Relaxed structures from a DFT study of the aqueous cleavage of the Si-Si bond of SiH(SiH3)2-SiH3 (a cluster model of silicon) by H3PO4; 3 further explicit waters

They can include metastable forms and fragments. Learned potentials proposed many of the starting structures.

The reactants' complex (19 H, 7 O, 1 P and 4 Si atoms, singlet), relaxed in B3LYP-D4 in a continuum of water:
31
pbc="F F F"
Si -0.422 -3.153 -0.882
Si 0.427 -1.714 0.765
Si 0.255 -2.769 2.854
Si 2.684 -1.232 0.345
O 1.399 1.877 -0.431
P 0.963 1.788 -1.945
O 0.163 0.451 -2.15
O -0.028 2.985 -2.224
O 2.149 1.844 -2.823
O -0.398 2.308 1.489
O -2.316 0.392 -1.397
O -2.069 2.988 -0.555
H -0.217 -2.607 -2.248
H -1.879 -3.376 -0.679
H 0.266 -4.468 -0.796
H -0.386 -0.47 0.798
H -1.159 -3.108 3.167
H 1.047 -4.028 2.854
H 0.775 -1.894 3.939
H 3.471 -2.474 0.574
H 2.914 -0.795 -1.054
H 3.193 -0.189 1.273
H 0.695 1.998 0.27
H -0.799 0.408 -1.819
H -0.835 3.049 -1.625
H -0.084 2.941 2.155
H -0.636 1.506 1.983
H -2.46 -0.181 -0.628
H -2.427 1.311 -1.059
H -2.678 3.736 -0.458
H -1.606 2.875 0.309

The products' complex (19 H, 7 O, 1 P and 4 Si atoms, singlet), relaxed in B3LYP-D4 in a continuum of water:
31
pbc="F F F"
Si 0.947 -0.396 2.822
Si 1.691 0.629 0.839
Si 1.977 2.95 1.083
Si 0.914 -3.053 -0.882
O -1.676 0.591 0.692
P -0.914 0.738 -0.661
O -1.468 -0.027 -1.806
O -0.896 2.294 -0.839
O 0.583 0.301 -0.404
O -2.608 -1.709 1.246
O 0.545 3.261 -2.753
O -2.968 -2.275 -1.376
H 2.112 -0.596 3.724
H -0.049 0.46 3.514
H 0.331 -1.715 2.524
H 2.95 0.009 0.365
H 3.125 3.175 2.002
H 0.767 3.578 1.669
H 2.276 3.587 -0.226
H 1.09 -4.515 -1.072
H 0.764 -2.407 -2.208
H -0.289 -2.811 -0.057
H -2.038 -0.349 0.933
H 2.109 -2.512 -0.192
H -0.337 2.65 -1.611
H -1.89 -2.269 1.582
H -2.8 -2.049 0.332
H 1.454 3.381 -2.43
H 0.626 2.652 -3.505
H -2.456 -1.465 -1.619
H -3.871 -2.109 -1.686
